Relaxed structures: P-3m1 PtS2(0001) on R-3m RbErO2(0001)

2 cells of PtS2(0001) on 2 of RbErO2(0001), with [11-20] along [11-20]; the film is strained by −3.7% and −3.7% in the plane and +5.3% along its normal. The learned potential PET-MAD placed the film on the substrate, for up to three pairs of terminations. DFT then relaxed up to 6 Å on each side of the interface, with the rest of the substrate held and the rest of the film rigid, and the same atoms of each slab alone.

The interface (6 Er, 12 O, 10 Pt, 6 Rb and 20 S atoms), relaxed in r2SCAN+rVV10:
54
Lattice="-1.7124 2.9659 0 -5.1371 -2.9659 0 0 0 60.48" pbc="T T F"
Rb -3.553 -0.076 7.264
O -1.778 -1.024 9.109
O -5.096 -0.961 9.216
Er -1.707 0.994 10.214
Er -3.439 -1.983 10.362
O -0.038 -0.019 11.445
O -3.403 0.016 11.497
Rb -5.137 -0.989 13.547
Rb -1.712 -0.989 13.547
O -3.425 -1.977 15.65
O -1.712 0.989 15.65
Er -3.425 0 16.781
Er 0 0 16.781
O -5.137 -0.989 17.911
O -1.712 -0.989 17.911
Rb -3.425 -1.977 20.014
Rb -1.712 0.989 20.014
O -5.114 -2.949 22.11
O -3.456 -0.015 22.059
Er -1.712 -0.986 23.175
Er -5.157 -0.997 23.309
O -1.767 0.96 24.263
O -3.375 -1.945 24.356
Rb -3.336 0.058 26.256
S -3.351 -1.917 29.165
S -1.635 1.052 29.161
Pt -5.065 -0.929 30.48
Pt -1.639 -0.927 30.479
S -5.067 -2.907 31.776
S -3.353 0.06 31.775
S -3.368 -1.924 34.647
S -1.655 1.042 34.647
Pt -5.081 -0.934 35.951
Pt -1.656 -0.934 35.951
S -5.083 -2.911 37.256
S -3.37 0.055 37.256
S -3.368 -1.924 40.012
S -1.655 1.042 40.012
Pt -5.081 -0.934 41.316
Pt -1.656 -0.934 41.316
S -5.083 -2.911 42.621
S -3.37 0.055 42.621
S -3.368 -1.924 45.377
S -1.655 1.042 45.377
Pt -5.081 -0.934 46.681
Pt -1.656 -0.934 46.681
S -5.083 -2.911 47.986
S -3.37 0.055 47.986
S -3.361 -1.925 50.726
S -1.648 1.041 50.726
Pt -5.072 -0.937 52.019
Pt -1.647 -0.937 52.019
S -5.074 -2.914 53.335
S -3.361 0.052 53.335

The slab of R-3m RbErO2(0001) alone (6 Er, 12 O and 6 Rb atoms), relaxed in r2SCAN+rVV10:
24
Lattice="-1.7124 2.9659 0 -5.1371 -2.9659 0 0 0 33.6" pbc="T T F"
Rb -3.553 -0.076 7.284
O -1.778 -1.024 9.128
O -5.096 -0.961 9.235
Er -1.707 0.994 10.233
Er -3.439 -1.983 10.381
O -3.403 0.016 11.516
O -0.038 -0.019 11.464
Rb -5.137 -0.989 13.566
Rb -1.712 -0.989 13.566
O -3.425 -1.977 15.67
O -1.712 0.989 15.67
Er -3.425 0 16.8
Er 0 0 16.8
O -5.137 -0.989 17.93
O -1.712 -0.989 17.93
Rb -3.425 -1.977 20.033
Rb -1.712 0.989 20.033
O -3.452 -0.017 22.106
O -6.815 0.019 22.16
Er -3.413 1.983 23.194
Er -5.153 -0.999 23.335
O -1.759 0.961 24.326
O -5.073 1.025 24.435
Rb -3.309 0.066 26.204

The strained slab of P-3m1 PtS2(0001) alone (10 Pt and 20 S atoms), relaxed in r2SCAN+rVV10:
30
Lattice="-1.7124 2.9659 0 -5.1371 -2.9659 0 0 0 38.4" pbc="T T F"
S -3.364 -1.92 7.141
S -1.651 1.045 7.141
Pt -5.076 -0.932 8.45
Pt -1.651 -0.932 8.45
S -5.076 -2.909 9.741
S -3.364 0.057 9.741
S -3.365 -1.915 12.528
S -1.653 1.051 12.528
Pt -5.078 -0.925 13.831
Pt -1.653 -0.925 13.831
S -5.08 -2.902 15.137
S -3.368 0.064 15.137
S -3.365 -1.915 17.893
S -1.653 1.051 17.893
Pt -5.078 -0.925 19.197
Pt -1.653 -0.925 19.197
S -5.08 -2.902 20.502
S -3.368 0.064 20.502
S -3.365 -1.915 23.258
S -1.653 1.051 23.258
Pt -5.078 -0.925 24.562
Pt -1.653 -0.925 24.562
S -5.08 -2.902 25.867
S -3.368 0.064 25.867
S -3.358 -1.916 28.607
S -1.645 1.05 28.607
Pt -5.069 -0.928 29.9
Pt -1.644 -0.928 29.9
S -5.071 -2.905 31.216
S -3.358 0.061 31.216
